Relaxed structures: La5GaTe8

One point defect at a time was put into La5GaTe8: Te vacancy (site 1 of 2); La vacancy (site 1 of 2); La vacancy (site 2 of 2). The perfect cell has 28 atoms. Its lattice was held, and the atoms relaxed.

La5GaTe8 (I-4), relaxed in PBEsol:
{"group": "I-4", "cell": {"a": 9.519, "c": 9.533}, "sites": [["Ga", "2d", 0, 0.5, 0.75], ["La", "2a", 0, 0, 0], ["La", "8g", 0.1276, 0.2479, 0.378], ["Te", "8g", 0.0766, 0.1733, 0.7055], ["Te", "8g", 0.0775, 0.3261, 0.0532]]}

A neutral Te vacancy (site 1 of 2) in La5GaTe8 (I-4), 28-atom cell, relaxed in PBEsol:
27
Lattice="0 9.519 0 9.519 0 0 0 0 -9.5328" pbc="T T T"
La 0.003 9.438 -9.38
Te 8.77 3.034 -9.244
Te 0.731 6.365 -9.053
La 2.378 3.523 -8.354
La 7.098 5.939 -8.381
Te 4.02 6.403 -7.571
Te 5.466 3.096 -7.491
Ga 4.791 9.448 -7.3
Te 1.666 0.701 -6.7
Te 7.841 8.78 -6.686
La 8.373 2.392 -6.082
La 1.166 7.144 -5.883
Te 1.639 3.996 -5.257
Te 7.869 5.452 -5.297
La 4.767 4.729 -4.745
Te 3.951 7.817 -4.257
Te 5.861 1.687 -4.108
La 2.671 1.249 -3.71
La 7.037 8.15 -3.647
Te 0.59 8.309 -2.855
Ga 0.034 4.978 -2.296
Te 3.061 4.026 -1.965
Te 6.373 5.434 -1.936
La 3.501 7.115 -1.155
La 5.827 2.403 -1.005
Te 3.045 0.741 -0.516
Te 6.428 8.784 -0.544

A neutral Te vacancy (site 1 of 2) in La5GaTe8 (I-4), 28-atom cell, relaxed in r2SCAN:
27
Lattice="0 9.7159 0 9.7159 0 0 0 0 -9.7359" pbc="T T T"
La 0.019 9.629 -9.58
Te 8.974 3.06 -9.418
Te 0.725 6.529 -9.234
La 7.235 6.09 -8.557
La 2.448 3.586 -8.531
Te 4.126 6.562 -7.755
Te 5.585 3.161 -7.661
Ga 4.92 9.619 -7.594
Te 1.712 0.709 -6.838
Te 7.988 8.995 -6.827
La 8.575 2.443 -6.188
La 1.166 7.321 -5.978
Te 8.003 5.562 -5.453
Te 1.717 4.106 -5.431
La 4.868 4.82 -4.839
Te 3.997 7.94 -4.282
Te 6.031 1.753 -4.135
La 2.763 1.283 -3.828
La 7.147 8.299 -3.753
Te 0.5 8.696 -2.996
Ga 0.017 4.79 -2.145
Te 3.098 4.118 -1.986
Te 6.501 5.538 -1.945
La 3.584 7.242 -1.155
La 5.931 2.468 -1.009
Te 3.099 0.738 -0.582
Te 6.606 8.996 -0.604

A neutral La vacancy (site 1 of 2) in La5GaTe8 (I-4), 28-atom cell, relaxed in PBEsol:
27
Lattice="0 9.519 0 9.519 0 0 0 0 -9.5328" pbc="T T T"
Te 8.715 3.081 -9.011
Te 0.774 6.446 -9.011
La 2.311 3.578 -8.459
La 7.178 5.949 -8.459
Ga 4.744 0.004 -7.551
Te 5.42 3.109 -7.585
Te 4.068 6.419 -7.585
Te 1.27 0.6 -6.642
Te 8.219 8.928 -6.642
La 8.218 2.527 -5.859
La 1.27 7 -5.859
Te 1.695 3.877 -5.329
Te 7.794 5.651 -5.329
La 4.744 4.764 -4.796
Te 5.468 1.664 -4.237
Te 4.021 7.864 -4.237
La 2.337 1.144 -3.502
La 7.152 8.384 -3.502
Te 8.817 1.711 -2.825
Te 0.672 7.816 -2.825
Te 3.078 4.108 -2.004
Te 6.411 5.42 -2.004
Ga 9.504 4.764 -1.916
La 6.006 2.336 -1.135
La 3.483 7.192 -1.135
Te 3.092 0.792 -0.419
Te 6.396 8.735 -0.419

A neutral La vacancy (site 1 of 2) in La5GaTe8 (I-4), 28-atom cell, relaxed in r2SCAN:
27
Lattice="0 9.7159 0 9.7159 0 0 0 0 -9.7359" pbc="T T T"
Te 8.944 3.129 -9.178
Te 0.741 6.596 -9.178
La 2.391 3.701 -8.663
La 7.294 6.024 -8.663
Ga 4.843 0.004 -7.84
Te 5.534 3.161 -7.785
Te 4.151 6.564 -7.785
Te 1.259 0.562 -6.727
Te 8.426 9.163 -6.727
La 8.374 2.608 -5.978
La 1.311 7.116 -5.978
Te 1.773 3.96 -5.509
Te 7.912 5.765 -5.509
La 4.843 4.862 -4.906
Te 5.541 1.74 -4.265
Te 4.144 7.984 -4.265
La 2.356 1.16 -3.559
La 7.329 8.565 -3.559
Te 9.008 1.793 -2.951
Te 0.677 7.932 -2.951
Te 3.069 4.287 -2.046
Te 6.616 5.437 -2.046
Ga 9.7 4.862 -1.755
La 6.208 2.337 -1.146
La 3.477 7.388 -1.146
Te 3.147 0.845 -0.449
Te 6.538 8.88 -0.449

A neutral La vacancy (site 2 of 2) in La5GaTe8 (I-4), 28-atom cell, relaxed in PBEsol:
27
Lattice="0 9.519 0 9.519 0 0 0 0 -9.5328" pbc="T T T"
Te 0.684 6.419 -9.001
Te 8.587 2.969 -8.89
La 2.176 3.544 -8.456
La 7.141 5.749 -8.431
Te 5.202 2.995 -7.559
Te 4.071 6.28 -7.606
Te 1.787 0.547 -6.858
Ga 5.698 0.366 -6.773
Te 8.436 9.372 -6.472
La 1.275 7.059 -5.921
Te 1.69 3.97 -5.314
Te 7.808 5.726 -5.347
La 4.769 4.737 -4.766
Te 5.363 1.657 -4.157
Te 3.988 7.823 -4.218
La 2.223 1.201 -3.646
La 7.092 8.417 -3.589
Ga 9.355 4.644 -2.996
Te 0.615 7.807 -2.821
Te 8.751 1.718 -2.71
Te 2.995 4.084 -1.991
Te 6.405 5.41 -1.992
La 5.896 2.332 -1.121
La 3.516 7.109 -1.12
Te 3.041 0.739 -0.606
Te 6.417 8.712 -0.37
La 9.503 9.518 -0.036

A neutral La vacancy (site 2 of 2) in La5GaTe8 (I-4), 28-atom cell, relaxed in r2SCAN:
27
Lattice="0 9.7159 0 9.7159 0 0 0 0 -9.7359" pbc="T T T"
Te 8.796 3.043 -9.079
Te 0.701 6.614 -9.114
La 7.329 5.85 -8.66
La 2.196 3.608 -8.614
Te 4.212 6.387 -7.804
Te 5.281 3.041 -7.73
Te 1.797 0.531 -6.929
Ga 5.965 0.662 -6.698
Te 8.514 9.624 -6.641
La 1.361 7.211 -6.014
Te 7.956 5.84 -5.525
Te 1.788 4.091 -5.418
La 4.888 4.837 -4.86
Te 5.402 1.695 -4.193
Te 4.103 7.916 -4.238
La 2.221 1.241 -3.723
La 7.261 8.57 -3.719
Ga 9.27 4.632 -3.249
Te 0.601 7.969 -2.908
Te 8.922 1.758 -2.822
Te 6.649 5.414 -2.052
Te 3.153 4.16 -1.949
La 6.018 2.335 -1.116
La 3.552 7.255 -1.122
Te 3.052 0.72 -0.66
Te 6.592 8.866 -0.505
La 9.682 0.029 -0.038
